Relaxed surfaces of Cr2C (Pbcn)

Miller indices refer to the conventional cell with roughly a = 4.4 Å, b = 5.6 Å, c = 4.8 Å. A slab's termination, or an adsorbate's site, needn't be the most stable one. Unless it was free, the lattice is the bulk crystal's, which may come from another functional.

A (111) slab (16 C and 32 Cr atoms), relaxed in r2SCAN:
48
Lattice="6.7356 0 0 3.0386 6.5361 0 0 0 25.4386" pbc="T T F"
Cr 3.703 4.383 7.226
Cr 5.404 1.941 7.832
Cr 7.497 3.925 7.808
C 8.874 5.43 7.94
C 7.37 1.935 8.042
Cr 2.58 1.7 8.279
C 5.471 6.245 8.619
Cr 0.515 0.052 8.662
C 3.987 3.05 8.655
Cr 7.442 6.353 8.958
Cr 5.431 4.371 9.234
Cr 2.53 4.096 9.665
Cr 7.265 2.451 10.044
Cr 4.343 2.198 10.505
Cr 2.301 0.162 10.704
C 4.295 0.262 10.949
C 5.814 3.513 10.989
Cr 9.333 6.495 11.008
Cr 7.183 4.859 11.506
C 0.918 1.278 11.607
C 2.44 4.563 11.587
Cr 4.438 4.633 11.891
Cr 2.378 2.623 12.029
Cr 6.201 2.323 12.555
Cr 4.231 0.775 12.883
Cr 1.319 0.476 13.409
Cr 9.033 5.001 13.547
C 2.779 1.82 13.831
Cr 6.288 4.775 13.932
C 4.295 5.071 13.851
Cr 4.138 3.139 14.43
C 7.657 6.121 14.45
C 6.138 2.836 14.489
Cr 1.396 2.936 14.734
Cr 6.09 0.901 14.934
Cr 3.168 0.647 15.394
Cr 4.206 5.539 15.773
Cr 8.041 5.263 16.204
Cr 6.03 3.282 16.48
C 6.446 0.048 16.783
Cr 3.182 3.047 16.776
C 8 3.389 16.82
Cr 1.117 1.398 17.159
C 3.062 1.164 17.396
C 4.598 4.205 17.498
Cr 5.029 1.157 17.606
Cr 5.974 5.709 17.63
Cr 3.033 5.252 18.212

A (110) slab (12 C and 24 Cr atoms, net moment 0.1 μB), relaxed in r2SCAN:
36
Lattice="4.9902 0 0 0 7.2079 0 0 0 23.8937" pbc="T T F"
Cr 2.82 1.705 7.159
Cr 4.666 5.323 7.161
C 1.173 0.756 7.824
C 1.319 4.364 7.825
Cr 0.408 2.659 7.98
Cr 2.09 6.263 7.984
Cr 4.624 0.242 8.934
C 3.746 2.045 8.918
Cr 2.858 3.845 8.933
C 3.739 5.646 8.921
Cr 2.12 1.13 9.718
Cr 0.374 4.734 9.719
Cr 4.618 2.48 10.663
Cr 2.868 6.084 10.664
C 1.246 1.555 11.443
Cr 2.127 3.377 11.38
C 1.25 5.159 11.443
Cr 0.37 6.981 11.38
Cr 2.865 0.991 12.514
C 3.745 2.813 12.45
Cr 4.622 4.595 12.514
C 3.741 6.417 12.451
Cr 0.373 1.889 13.229
Cr 2.123 5.492 13.231
Cr 2.87 3.238 14.175
Cr 4.615 6.842 14.176
Cr 2.129 0.522 14.96
C 1.244 2.326 14.972
Cr 0.363 4.127 14.961
C 1.251 5.927 14.976
Cr 4.585 1.709 15.91
Cr 2.903 5.313 15.914
C 3.668 0.009 16.07
C 3.814 3.608 16.069
Cr 2.171 2.649 16.733
Cr 0.325 6.268 16.735

A (102) slab (20 C and 40 Cr atoms), relaxed in r2SCAN:
60
Lattice="5.6113 0 0 0 10.333 0 0 0 25.2041" pbc="T T F"
C 0.707 9.038 7.424
C 3.561 0.414 8.047
Cr 5.045 1.837 7.988
C 2.018 5.717 8.048
Cr 0.621 7.159 8.01
Cr 2.357 2.011 8.155
Cr 3.312 7.218 8.209
Cr 3.407 4.347 8.435
Cr 2.195 9.471 8.439
Cr 0.61 4.356 8.454
Cr 4.952 9.482 8.513
C 0.817 2.567 9.312
C 4.848 7.753 9.351
Cr 0.546 0.748 10.154
Cr 3.399 0.83 10.218
Cr 5.047 5.923 10.19
Cr 2.226 6.045 10.2
C 3.6 4.56 10.393
C 2 9.73 10.379
Cr 2.209 3.095 10.625
Cr 5.012 3.181 10.629
Cr 3.426 8.306 10.641
Cr 0.603 8.359 10.69
C 4.804 1.372 11.506
C 0.827 6.545 11.528
Cr 0.571 4.721 12.352
Cr 3.375 4.826 12.394
Cr 5.041 9.892 12.368
Cr 2.223 9.999 12.404
C 1.997 3.353 12.592
C 3.614 8.533 12.612
Cr 3.389 1.886 12.8
Cr 0.57 1.994 12.836
Cr 2.236 7.059 12.81
Cr 5.04 7.165 12.852
C 0.807 0.18 13.698
C 4.784 5.34 13.677
Cr 5.008 3.526 14.514
Cr 2.186 3.578 14.563
Cr 0.6 8.704 14.576
Cr 3.403 8.79 14.579
C 3.612 2.155 14.825
C 2.012 7.325 14.812
Cr 2.212 0.722 14.986
Cr 5.065 0.804 15.049
Cr 3.386 5.84 15.004
Cr 0.565 5.962 15.014
C 0.764 4.132 15.853
C 4.794 9.318 15.893
Cr 0.659 2.403 16.691
Cr 3.417 2.413 16.765
Cr 2.204 7.537 16.77
Cr 5.002 7.529 16.75
Cr 2.3 4.667 16.995
Cr 3.254 9.874 17.049
C 2.051 1.137 17.157
Cr 4.99 4.726 17.194
C 3.594 6.167 17.157
Cr 0.566 10.049 17.217
C 4.905 2.848 17.781

A (121) slab (20 C and 40 Cr atoms), relaxed in r2SCAN:
60
Lattice="6.7356 0 0 -0.6584 8.7419 0 0 0 24.8719" pbc="T T F"
C 5.268 8.102 7.463
Cr 1.641 6.932 7.885
C 2.476 0.161 7.963
Cr 5.402 2.553 7.967
Cr 0.548 0.479 8.058
C 0.637 2.485 8.072
Cr 3.628 4.926 8.071
Cr 4.429 0.151 8.304
Cr 2.564 2.162 8.273
Cr 5.613 6.439 8.262
Cr 0.693 4.414 8.462
C 3.965 3.257 9.122
C 2.132 5.574 9.294
Cr 5.412 4.316 10.058
Cr 1.639 8.655 10.055
Cr 0.524 2.268 10.183
C 5.474 6.298 10.216
Cr 3.488 6.618 10.264
Cr 5.635 8.326 10.306
C 3.637 8.622 10.316
Cr 2.516 3.895 10.378
Cr 0.738 6.296 10.506
Cr 4.358 1.846 10.559
C 0.922 0.641 11.292
C 5.813 2.942 11.45
Cr 2.371 1.754 12.155
Cr 5.34 6.068 12.212
Cr 3.565 8.471 12.332
C 2.44 3.731 12.359
Cr 0.451 4.027 12.396
Cr 6.209 1.303 12.54
Cr 2.588 5.747 12.475
C 0.598 6.043 12.513
Cr 4.434 3.706 12.66
Cr 0.667 8.02 12.716
C 3.961 6.832 13.421
C 2.775 0.391 13.58
Cr 5.416 7.928 14.313
Cr 2.3 3.478 14.366
Cr 0.523 5.879 14.493
C 6.137 1.152 14.556
Cr 4.139 1.448 14.566
Cr 6.286 3.156 14.608
C 4.3 3.476 14.655
Cr 2.515 7.506 14.689
Cr 1.399 1.119 14.816
Cr 4.362 5.458 14.814
C 0.906 4.2 15.578
C 5.809 6.517 15.749
Cr 2.346 5.36 16.41
Cr 6.004 0.881 16.567
Cr 4.161 3.335 16.61
Cr 0.475 7.612 16.599
Cr 3.149 0.553 16.814
Cr 6.146 4.847 16.8
C 2.402 7.288 16.8
C 1.221 0.871 16.908
Cr 4.372 7.221 16.905
Cr 1.398 2.842 16.987
C 4.507 1.672 17.408
